Relaxed structures: P63/mmc BN(0001) on F-43m SiGe(110)

15 cells of BN(0001) on 4 of SiGe(110), with [5-4-10] along [1-1-2]; the film is strained by +4.2% and +2.1% in the plane and +0.4% along its normal. The learned potential PET-MAD placed the film on the substrate, for up to three pairs of terminations. DFT then relaxed up to 6 Å on each side of the interface, with the rest of the substrate held and the rest of the film rigid, and the same atoms of each slab alone.

The interface (90 B, 48 Ge, 8 H, 90 N and 48 Si atoms), relaxed in r2SCAN+rVV10:
284
Lattice="3.9106 5.5305 0 -11.7319 5.5305 0 0 0 57.6" pbc="T T F"
H 0.014 0.519 7.245
H -5.86 3.64 7.215
H -1.949 3.64 7.215
H 1.962 3.64 7.215
H -7.808 6.05 7.245
H -3.897 6.05 7.245
H 0.014 6.05 7.245
H -5.86 9.171 7.215
Si 0.007 1.399 8.452
Ge -1.948 2.748 8.467
Si -7.814 6.929 8.452
Si -3.903 6.929 8.452
Si 0.007 6.929 8.452
Ge -9.769 8.278 8.467
Ge -5.858 8.278 8.467
Ge -1.948 8.278 8.467
Si -5.86 4.153 10.387
Si -1.95 4.153 10.387
Si 1.961 4.153 10.387
Ge -11.725 5.533 10.387
Ge -7.814 5.533 10.387
Ge -3.903 5.533 10.387
Ge 0.007 5.533 10.387
Si -5.86 9.684 10.387
Si 0.003 1.384 12.34
Ge -5.862 2.767 12.342
Ge -1.952 2.767 12.342
Si -7.819 6.914 12.34
Si -3.908 6.914 12.34
Si 0.003 6.914 12.34
Ge -9.773 8.297 12.342
Ge -5.862 8.297 12.342
Ge 0 0 14.296
Si -5.866 4.148 14.296
Si -1.955 4.148 14.296
Si 1.955 4.148 14.296
Ge -7.821 5.53 14.296
Ge -3.911 5.53 14.296
Ge 0 5.53 14.296
Si -5.866 9.678 14.296
Si 0 1.383 16.251
Ge -5.866 2.765 16.251
Ge -1.955 2.765 16.251
Ge 1.955 2.765 16.251
Si -7.821 6.913 16.251
Si -3.911 6.913 16.251
Si 0 6.913 16.251
Ge -5.866 8.296 16.251
Ge 0 0 18.206
Si -5.866 4.148 18.206
Si -1.955 4.148 18.206
Si 1.955 4.148 18.206
Ge -7.821 5.53 18.206
Ge -3.911 5.53 18.206
Ge 0 5.53 18.206
Si -5.866 9.678 18.206
Si 0 1.383 20.162
Ge -5.866 2.765 20.162
Ge -1.955 2.765 20.162
Ge 1.955 2.765 20.162
Si -7.821 6.913 20.162
Si -3.911 6.913 20.162
Si 0 6.913 20.162
Ge -5.866 8.296 20.162
Ge 0 0 22.117
Si -5.866 4.148 22.117
Si -1.955 4.148 22.117
Si 1.955 4.148 22.117
Ge -7.821 5.53 22.117
Ge -3.911 5.53 22.117
Ge 0 5.53 22.117
Si -5.866 9.678 22.117
Si 0 1.383 24.072
Ge -5.866 2.765 24.072
Ge -1.955 2.765 24.072
Ge 1.955 2.765 24.072
Si -7.821 6.913 24.072
Si -3.911 6.913 24.072
Si 0 6.913 24.072
Ge -5.866 8.296 24.072
Ge 0.004 0.012 26.045
Si -5.861 4.149 26.031
Si -1.96 4.149 26.029
Si 1.952 4.158 26.025
Ge -7.816 5.54 26.041
Ge -3.91 5.544 26.046
Ge -0.007 5.542 26.044
Si -5.86 9.684 26.028
Si 0.002 1.356 28.039
Ge -1.958 2.729 27.992
Si -7.826 6.882 28.037
Si -3.917 6.882 28.042
Si -0.006 6.882 28.039
Ge -9.775 8.271 27.994
Ge -5.87 8.265 27.992
Ge -1.961 8.262 27.998
Si -5.866 4.566 29.47
Si -1.948 4.559 29.474
Si 1.962 4.576 29.476
Si -5.863 10.102 29.465
Ge 0.01 0.22 30.211
Ge -7.821 5.744 30.208
Ge -3.906 5.734 30.206
Ge -0.001 5.746 30.212
N -1.54 0.808 33.575
B -0.06 0.93 33.574
N -3.887 1.914 33.585
B -2.409 2.034 33.57
N 0.546 2.284 33.578
N -6.232 3.022 33.566
B -4.752 3.139 33.579
N -1.801 3.391 33.56
B -0.32 3.507 33.576
N 2.632 3.759 33.567
N -8.578 4.127 33.578
B -7.099 4.249 33.578
N -4.148 4.494 33.58
B -2.669 4.618 33.575
N 0.283 4.861 33.586
B 1.762 4.985 33.579
N -10.926 5.233 33.586
B -9.447 5.353 33.589
N -6.493 5.603 33.584
B -5.014 5.722 33.586
N -2.062 5.971 33.58
B -0.582 6.091 33.58
N -8.84 6.706 33.59
B -7.36 6.83 33.583
N -4.409 7.076 33.597
B -2.93 7.198 33.575
B -9.707 7.932 33.576
N -6.755 8.185 33.58
B -5.275 8.303 33.587
B -7.621 9.41 33.58
B -1.53 0.786 36.867
N -0.051 0.903 36.867
B -3.874 1.89 36.864
N -2.395 2.013 36.865
B 0.556 2.258 36.867
B -6.223 2.999 36.864
N -4.743 3.117 36.862
B -1.79 3.368 36.865
N -0.312 3.485 36.866
B 2.642 3.734 36.868
B -8.567 4.104 36.866
N -7.088 4.226 36.863
B -4.136 4.472 36.862
N -2.657 4.595 36.862
B 0.297 4.838 36.865
N 1.776 4.961 36.867
B -10.914 5.208 36.866
N -9.435 5.331 36.866
B -6.482 5.581 36.866
N -5.003 5.7 36.864
B -2.049 5.949 36.863
N -0.57 6.065 36.864
B -8.829 6.686 36.867
N -7.35 6.807 36.867
B -4.396 7.055 36.864
N -2.917 7.174 36.862
N -9.698 7.912 36.867
B -6.744 8.161 36.866
N -5.265 8.281 36.865
N -7.612 9.385 36.867
N -1.547 0.818 40.121
B -0.067 0.938 40.121
N -3.893 1.924 40.121
B -2.414 2.044 40.121
N 0.539 2.292 40.121
N -6.24 3.03 40.121
B -4.76 3.15 40.121
N -1.808 3.398 40.121
B -0.328 3.518 40.121
N 2.624 3.767 40.121
N -8.586 4.136 40.121
B -7.107 4.256 40.121
N -4.154 4.505 40.121
B -2.675 4.625 40.121
N 0.278 4.873 40.121
B 1.758 4.993 40.121
N -10.933 5.242 40.121
B -9.453 5.362 40.121
N -6.501 5.611 40.121
B -5.021 5.731 40.121
N -2.068 5.979 40.121
B -0.589 6.099 40.121
N -8.847 6.717 40.121
B -7.367 6.837 40.121
N -4.415 7.085 40.121
B -2.935 7.205 40.121
B -9.714 7.943 40.121
N -6.761 8.191 40.121
B -5.282 8.312 40.121
B -7.628 9.418 40.121
B -1.544 0.816 43.371
N -0.065 0.936 43.37
B -3.891 1.922 43.371
N -2.411 2.042 43.37
B 0.541 2.291 43.371
B -6.237 3.028 43.371
N -4.758 3.149 43.37
B -1.805 3.397 43.371
N -0.325 3.517 43.37
B 2.627 3.766 43.371
B -8.584 4.134 43.371
N -7.104 4.255 43.37
B -4.151 4.503 43.371
N -2.672 4.623 43.37
B 0.281 4.872 43.371
N 1.76 4.992 43.37
B -10.93 5.24 43.371
N -9.45 5.361 43.37
B -6.498 5.609 43.371
N -5.018 5.729 43.37
B -2.066 5.978 43.371
N -0.586 6.098 43.37
B -8.844 6.715 43.371
N -7.365 6.836 43.37
B -4.412 7.084 43.371
N -2.933 7.204 43.37
N -9.711 7.942 43.37
B -6.759 8.19 43.371
N -5.279 8.31 43.37
N -7.625 9.416 43.37
N -1.551 0.825 46.777
B -0.072 0.945 46.778
N -3.897 1.931 46.777
B -2.418 2.051 46.778
N 0.535 2.299 46.777
N -6.243 3.037 46.777
B -4.764 3.157 46.778
N -1.811 3.406 46.777
B -0.332 3.526 46.778
N 2.621 3.774 46.777
N -8.59 4.143 46.777
B -7.111 4.263 46.778
N -4.158 4.512 46.777
B -2.679 4.632 46.778
N 0.274 4.88 46.777
B 1.754 5.001 46.778
N -10.936 5.249 46.777
B -9.457 5.369 46.778
N -6.504 5.618 46.777
B -5.025 5.738 46.778
N -2.072 5.987 46.777
B -0.593 6.107 46.778
N -8.851 6.724 46.777
B -7.371 6.844 46.778
N -4.418 7.093 46.777
B -2.939 7.213 46.778
B -9.718 7.95 46.778
N -6.765 8.199 46.777
B -5.286 8.319 46.778
B -7.632 9.425 46.778
B -1.555 0.82 50.164
N -0.076 0.941 50.165
B -3.902 1.927 50.164
N -2.422 2.047 50.165
B 0.53 2.295 50.164
B -6.248 3.033 50.164
N -4.768 3.153 50.165
B -1.816 3.401 50.164
N -0.336 3.522 50.165
B 2.616 3.77 50.164
B -8.594 4.139 50.164
N -7.115 4.259 50.165
B -4.162 4.507 50.164
N -2.683 4.628 50.165
B 0.27 4.876 50.164
N 1.749 4.997 50.165
B -10.941 5.245 50.164
N -9.461 5.365 50.165
B -6.509 5.614 50.164
N -5.029 5.734 50.165
B -2.077 5.982 50.164
N -0.597 6.103 50.165
B -8.855 6.72 50.164
N -7.375 6.84 50.165
B -4.423 7.088 50.164
N -2.943 7.209 50.165
N -9.722 7.946 50.165
B -6.769 8.194 50.164
N -5.29 8.315 50.165
N -7.636 9.421 50.165

The strained slab of P63/mmc BN(0001) alone (90 B and 90 N atoms), relaxed in r2SCAN+rVV10:
180
Lattice="3.9106 5.5305 0 -11.7319 5.5305 0 0 0 30.24" pbc="T T F"
N -1.526 0.794 6.695
B -0.047 0.914 6.694
N -3.873 1.9 6.695
B -2.393 2.02 6.694
N 0.559 2.268 6.695
N -6.219 3.006 6.695
B -4.739 3.127 6.694
N -1.787 3.374 6.695
B -0.307 3.495 6.694
N 2.645 3.743 6.695
N -8.565 4.112 6.695
B -7.085 4.233 6.694
N -4.133 4.481 6.695
B -2.653 4.601 6.694
N 0.299 4.849 6.695
B 1.779 4.97 6.694
N -10.912 5.218 6.695
B -9.432 5.338 6.694
N -6.48 5.587 6.695
B -5 5.707 6.694
N -2.048 5.955 6.695
B -0.568 6.076 6.694
N -8.826 6.693 6.695
B -7.346 6.813 6.694
N -4.394 7.061 6.695
B -2.914 7.182 6.694
B -9.693 7.92 6.694
N -6.74 8.168 6.695
B -5.261 8.288 6.694
B -7.607 9.394 6.694
B -1.527 0.785 10.09
N -0.048 0.906 10.09
B -3.874 1.891 10.09
N -2.395 2.012 10.09
B 0.558 2.26 10.09
B -6.22 2.997 10.09
N -4.741 3.118 10.09
B -1.788 3.366 10.09
N -0.309 3.486 10.09
B -8.566 4.104 10.09
N -7.087 4.224 10.09
B -4.134 4.472 10.09
N -2.655 4.593 10.09
B 0.298 4.841 10.09
N 1.777 4.961 10.09
B -10.913 5.21 10.09
N -9.434 5.33 10.09
B -6.481 5.578 10.09
N -5.002 5.699 10.09
B -2.049 5.947 10.09
N -0.57 6.067 10.09
B -8.827 6.685 10.09
N -7.348 6.805 10.09
B -4.395 7.053 10.09
N -2.916 7.173 10.09
N -9.695 7.911 10.09
B -6.741 8.159 10.09
N -5.262 8.28 10.09
B -9.088 9.265 10.09
N -7.609 9.386 10.09
N -1.536 0.796 13.502
B -0.057 0.916 13.502
N -3.883 1.902 13.502
B -2.403 2.022 13.502
N 0.549 2.271 13.502
N -6.229 3.008 13.502
B -4.75 3.128 13.502
N -1.797 3.377 13.502
B -0.318 3.497 13.502
N 2.635 3.746 13.502
N -8.576 4.114 13.502
B -7.096 4.234 13.502
N -4.144 4.483 13.502
B -2.664 4.603 13.502
N 0.289 4.852 13.502
B 1.768 4.972 13.502
N -10.922 5.22 13.502
B -9.442 5.341 13.502
N -6.49 5.589 13.502
B -5.01 5.709 13.502
N -2.058 5.958 13.502
B -0.578 6.078 13.502
N -8.836 6.695 13.502
B -7.357 6.815 13.502
N -4.404 7.064 13.502
B -2.925 7.184 13.502
B -9.703 7.921 13.502
N -6.751 8.17 13.502
B -5.271 8.29 13.502
B -7.617 9.396 13.502
B -1.534 0.795 16.752
N -0.054 0.915 16.751
B -3.88 1.901 16.752
N -2.401 2.021 16.751
B 0.552 2.269 16.752
B -6.227 3.007 16.752
N -4.747 3.127 16.751
B -1.794 3.375 16.752
N -0.315 3.496 16.751
B 2.638 3.744 16.752
B -8.573 4.113 16.752
N -7.093 4.233 16.751
B -4.141 4.482 16.752
N -2.661 4.602 16.751
B 0.291 4.85 16.752
N 1.771 4.971 16.751
B -10.919 5.219 16.752
N -9.44 5.339 16.751
B -6.487 5.588 16.752
N -5.008 5.708 16.751
B -2.055 5.956 16.752
N -0.576 6.077 16.751
B -8.834 6.694 16.752
N -7.354 6.814 16.751
B -4.402 7.062 16.752
N -2.922 7.183 16.751
N -9.7 7.92 16.751
B -6.748 8.169 16.752
N -5.268 8.289 16.751
N -7.615 9.395 16.751
N -1.54 0.803 20.158
B -0.061 0.923 20.158
N -3.886 1.909 20.158
B -2.407 2.03 20.158
N 0.546 2.278 20.158
N -6.233 3.015 20.158
B -4.754 3.136 20.158
N -1.801 3.384 20.158
B -0.322 3.504 20.158
N 2.631 3.753 20.158
N -8.579 4.122 20.158
B -7.1 4.242 20.158
N -4.147 4.49 20.158
B -2.668 4.61 20.158
N 0.285 4.859 20.158
B 1.764 4.979 20.158
N -10.926 5.228 20.158
B -9.447 5.348 20.158
N -6.494 5.596 20.158
B -5.014 5.717 20.158
N -2.061 5.965 20.158
B -0.582 6.085 20.158
N -8.84 6.702 20.158
B -7.361 6.823 20.158
N -4.408 7.071 20.158
B -2.929 7.191 20.158
B -9.707 7.929 20.158
N -6.754 8.177 20.158
B -5.275 8.297 20.158
B -7.622 9.404 20.158
B -1.545 0.799 23.545
N -0.065 0.919 23.546
B -3.891 1.905 23.545
N -2.411 2.026 23.546
B 0.541 2.274 23.545
B -6.237 3.011 23.545
N -4.758 3.132 23.546
B -1.805 3.38 23.545
N -0.326 3.5 23.546
B 2.627 3.748 23.545
B -8.584 4.117 23.545
N -7.104 4.238 23.546
B -4.152 4.486 23.545
N -2.672 4.606 23.546
B 0.28 4.855 23.545
N 1.76 4.975 23.546
B -10.93 5.223 23.545
N -9.451 5.344 23.546
B -6.498 5.592 23.545
N -5.018 5.712 23.546
B -2.066 5.961 23.545
N -0.586 6.081 23.546
B -8.844 6.698 23.545
N -7.365 6.819 23.546
B -4.412 7.067 23.545
N -2.933 7.187 23.546
N -9.711 7.925 23.546
B -6.759 8.173 23.545
N -5.279 8.293 23.546
N -7.626 9.399 23.546
